Relaxed surfaces of ScP3O9 (Cc)

Miller indices refer to the conventional cell with roughly a = 13.7 Å, b = 6.6 Å, c = 9.8 Å, beta = 127.0°. A slab's termination, or an adsorbate's site, needn't be the most stable one. Unless it was free, the lattice is the bulk crystal's, which may come from another functional.

A (110) slab (36 O, 12 P and 4 Sc atoms), relaxed in r2SCAN with the first 21 atoms held:
52
Lattice="7.5604 0 0 -2.2766 8.1555 0 0 0 25.8866" pbc="T T F"
O 2.174 6.657 10.77
P 3.654 6.81 10.836
P 4.979 4.075 10.954
Sc 0.462 5.493 11.024
O 1.291 1.596 11.213
O -1.197 4.318 11.436
O -0.594 7.255 11.377
O 4.071 3.341 11.877
P 1.741 0.383 12.127
O 4.099 6.988 12.358
O 3.021 0.694 12.816
O 0.886 5.207 13.071
O 0.584 0.426 13.204
O 5.75 1.165 13.178
P 4.356 8.146 13.424
Sc 4.035 2.287 13.674
O 2.134 3.117 13.837
P 1.332 4.316 14.178
O 5.196 3.808 14.504
O 4.308 7.497 14.756
O 0.096 3.792 15.039
O 0.706 7.15 6.968
O 3.529 3.552 7.558
O -1.77 7.411 7.574
P -0.408 6.806 7.837
O 5.009 1.471 7.986
Sc 6.797 0.669 8.317
P 4.131 2.617 8.492
O 0.583 1.964 8.861
O -0.325 5.878 8.987
O 3.015 1.897 9.448
O 5.107 3.295 9.573
P 1.588 2.419 9.913
O 4.228 7.927 10.006
O 1.544 3.871 10.205
O 4.358 5.466 10.414
O 2.211 5.187 15.149
O 3.539 1.412 15.353
P 6.176 4.06 15.619
O -1.364 5.461 16.144
O 1.827 7.354 16.15
P 3.329 0.508 16.535
P 2.218 5.87 16.64
Sc 5.247 7.226 16.629
O 5.917 2.955 16.68
O 1.909 0.161 16.874
O 3.682 5.994 17.003
O 6.567 0.667 17.323
O 1.26 5.242 17.529
O 4.148 1.228 17.689
P 5.693 1.796 17.842
O 5.848 2.369 19.156

A (010) slab (72 O, 24 P and 8 Sc atoms), relaxed in r2SCAN with the first 66 atoms held:
104
Lattice="9.7176 0 0 1.4958 10.8576 0 0 0 32.3983" pbc="T T F"
P 3.592 3.847 11.831
P 6.875 1.562 11.958
O 7.832 0.431 12.079
O 2.658 4.873 12.374
O 7.03 7.284 12.435
Sc 0.002 0 12.821
O 4.73 8.251 12.839
O 3.982 2.822 12.99
Sc 0.75 5.429 13.008
O 6.282 1.855 13.394
O 3.406 10.301 13.455
O 8.58 5.86 13.75
P 7.623 6.991 13.871
O 9.383 1.667 14.019
P 4.339 9.276 13.998
P 5.094 2.624 14.116
O 8.396 8.352 14.117
O 1.655 6.824 14.265
O 10.425 9.743 14.414
O 0.741 3.932 14.494
O 5.6 3.932 14.619
O 5.566 9.743 14.699
O 6.514 6.824 14.849
P 9.953 2.624 14.997
O 3.537 8.352 14.997
O 4.524 1.667 15.094
P 9.198 9.276 15.116
P 2.764 6.991 15.242
O 3.721 5.86 15.363
O 1.423 1.855 15.72
O 8.265 10.301 15.659
O 8.841 2.822 16.123
Sc 5.609 5.429 16.106
Sc 4.861 0 16.293
O 9.589 8.251 16.275
O 7.517 4.873 16.739
O 2.171 7.284 16.679
O 2.973 0.431 17.035
P 2.016 1.562 17.156
P 8.45 3.847 17.282
O 5.272 7.096 17.304
O 2.789 2.923 17.401
P 10.701 8.053 17.401
O 5.766 1.395 17.55
O 4.819 4.315 17.699
O 6.348 9.361 17.779
O 1.489 9.361 17.904
O 9.677 4.315 17.984
O 0.907 1.395 18.133
O 7.648 2.923 18.282
P 5.842 8.053 18.282
P 3.592 3.847 18.401
O 10.131 7.096 18.379
P 6.875 1.562 18.527
O 7.832 0.431 18.648
O 2.658 4.873 18.944
O 7.03 7.284 19.004
Sc 0.002 0 19.39
O 4.73 8.251 19.408
O 3.982 2.822 19.56
Sc 0.75 5.429 19.577
O 6.282 1.855 19.963
O 3.406 10.301 20.024
O 8.58 5.86 20.32
P 7.623 6.991 20.441
P 4.339 9.276 20.567
O 9.656 2.867 7.222
P 10.119 3.279 8.535
O 1.106 4.486 8.975
O 1.372 1.925 9.067
O 8.892 2.984 9.643
O 3.049 0.502 10.188
Sc 6.243 10.545 10.343
P 1.952 1.567 10.422
O 7.648 5.145 10.387
O 5.771 8.413 10.479
P 8.436 3.984 10.761
O 5.791 1.238 10.943
O 2.59 2.815 11.061
O 4.759 4.23 11.06
O 0.914 0.962 11.356
O 7.535 2.915 11.654
O 9.618 4.252 11.711
P 6.058 8.432 11.946
O 6.634 9.811 12.226
O 5.886 4.382 20.172
P 5.31 3.003 20.452
O 8.283 8.344 20.745
O 10.365 9.681 20.687
O 1.662 6.391 21.042
O 3.338 8.243 21.337
O 5.507 9.659 21.339
O 6.539 6.667 21.455
P 9.184 9.412 21.637
O 5.024 2.984 21.92
P 2.7 6.996 21.977
O 8.396 10.574 22.011
Sc 5.495 5.116 22.056
O 3.797 5.931 22.211
O 9.64 8.413 22.755
O 2.12 7.354 23.331
O 1.853 9.915 23.424
P 10.867 8.708 23.864
O 10.404 8.296 25.177

A (111) slab (54 O, 18 P and 6 Sc atoms), relaxed in r2SCAN with the first 31 atoms held:
78
Lattice="7.5604 0 0 2.4298 11.4754 0 0 0 27.2317" pbc="T T F"
O 4.071 5.435 11.318
O 8.447 7.646 11.445
O 6.567 1.342 11.457
O 1.291 3.587 11.594
O 4.308 10.468 11.793
O 4.451 0.673 12.723
P 5.931 0.839 12.706
P 8.892 7.412 12.846
O 1.683 1.492 12.96
P 1.741 2.978 12.985
O 2.134 6.199 13.136
O 9.022 10.923 13.056
O 2.216 8.643 13.32
O 3.021 3.587 13.433
Sc 4.035 5.396 13.401
O 5.196 7.129 13.38
O 5.75 4.174 13.518
Sc 5.168 11.258 13.515
O 6.231 9.451 13.628
O 6.375 1.739 13.946
O 8.144 3.543 13.903
O 7.656 7.376 13.854
P 6.204 8.016 14.023
P 2.125 9.988 14.148
P 6.633 3.271 14.308
O 3.51 10.435 14.45
O 8.778 9.8 15.312
O 3.163 0.536 15.439
O 3.713 5.707 15.452
O 5.997 7.952 15.588
O 6.585 3.358 15.787
O 3.462 3.34 7.447
O 4.188 8.644 7.59
P 4.086 3.05 8.724
O 2.076 7.667 8.716
P 3.56 7.947 8.703
O 5.011 1.862 8.906
O 4.251 6.54 9.027
P 6.824 9.888 8.957
O 6.856 8.403 9.067
O 8.062 10.69 9.181
O 5.003 4.238 9.3
O 8.069 2.581 9.41
Sc 6.753 1.032 9.515
O 1.425 4.936 9.54
O 3.174 11.134 9.602
Sc 8.108 6.79 9.689
O 5.597 10.568 9.66
O 2.963 2.914 9.914
P 1.507 3.519 10.03
P 4.913 5.589 10.096
O 3.865 8.734 10.11
O 6.343 5.998 10.293
P 4.141 10.265 10.339
O 3.031 8.391 16.397
O 1.599 4.976 16.746
P 3.075 5.254 16.736
P 3.683 0.384 16.864
O 6.412 5.937 17.127
P 6.384 7.43 17.064
O 4.47 1.708 17.241
O 3.883 4.015 17.17
O 7.053 10.734 17.157
Sc 8.966 9.694 17.343
Sc 7.434 4.022 17.462
O 7.63 8.1 17.529
O 2.449 11.411 17.518
O 0.934 2.298 17.616
P 3.539 7.922 17.724
O 2.464 0.287 17.845
O 3.358 6.335 17.875
O 5.14 8.036 17.865
P 0.997 0.89 18.215
P 4.405 2.947 18.264
O 5.852 3.347 18.492
O 2.811 8.663 18.795
O 3.488 2.776 19.377
O 0.836 0.847 19.695

A (10-1) slab (54 O, 18 P and 6 Sc atoms), relaxed in r2SCAN with the first 36 atoms held:
78
Lattice="6.5693 0 0 0 10.9601 0 0 0 29.965" pbc="T T F"
P 3.844 0.516 11.737
P 6.01 5.996 11.737
O 5.003 1.478 12.263
O 4.851 6.958 12.263
O 0.143 5.365 12.888
O 3.142 10.845 12.888
O 0.538 2.548 12.958
O 2.747 8.028 12.958
P 6.129 1.522 13.392
P 3.725 7.002 13.392
Sc 1.736 4.154 13.519
Sc 1.549 9.634 13.519
O 0.063 0.158 13.715
O 3.222 5.638 13.715
O 2.993 2.648 14.225
O 0.292 8.128 14.225
O 5.407 2.122 14.673
O 4.447 7.602 14.673
P 3.97 2.331 15.301
P 5.884 7.811 15.301
O 1.102 4.444 15.485
O 2.183 9.924 15.485
O 3.725 0.878 15.881
O 6.129 6.358 15.881
O 4.091 3.321 16.403
O 5.763 8.801 16.403
P 0.559 5.333 16.55
P 2.726 10.813 16.55
O 1.566 0.815 17.077
O 1.718 6.295 17.077
O 6.427 4.702 17.702
O 3.427 10.182 17.702
O 6.032 1.885 17.771
O 3.822 7.365 17.771
P 0.441 0.859 18.205
P 2.844 6.339 18.205
O 1.415 2.046 7.434
O 1.87 7.526 7.433
O 6.015 3.526 8.186
O 3.839 9.007 8.186
P 0.315 2.265 8.363
P 2.97 7.745 8.363
O 5.961 1.056 8.646
O 3.894 6.536 8.645
Sc 4.647 4.725 8.919
Sc 5.208 10.204 8.919
O 3.297 3.338 9.332
O 6.557 8.817 9.331
O 0.949 2.566 9.916
O 2.336 8.045 9.915
P 2.366 2.905 10.433
P 0.919 8.385 10.433
O 5.421 5.051 10.736
O 4.433 10.531 10.736
O 2.871 1.479 10.972
O 0.414 6.96 10.973
O 2.348 3.886 11.563
O 0.938 9.367 11.562
Sc 4.809 3.479 18.32
Sc 4.984 9.015 18.337
O 3.377 4.974 18.474
O 6.476 10.462 18.518
O 6.445 7.74 19.148
O 3.601 2.142 19.265
O 1.167 1.482 19.45
O 2.123 6.721 19.572
P 0.967 7.612 20.126
O 4.061 8.894 20.175
P 2.568 1.618 20.259
O 5.791 4.77 20.317
O 2.896 0.056 20.398
O 1.559 8.898 20.672
P 3.087 9.611 21.083
O 0.488 6.739 21.387
O 2.336 2.343 21.494
P 6.219 5.396 21.568
O 3.197 9.575 22.522
O 6.02 5.072 22.957
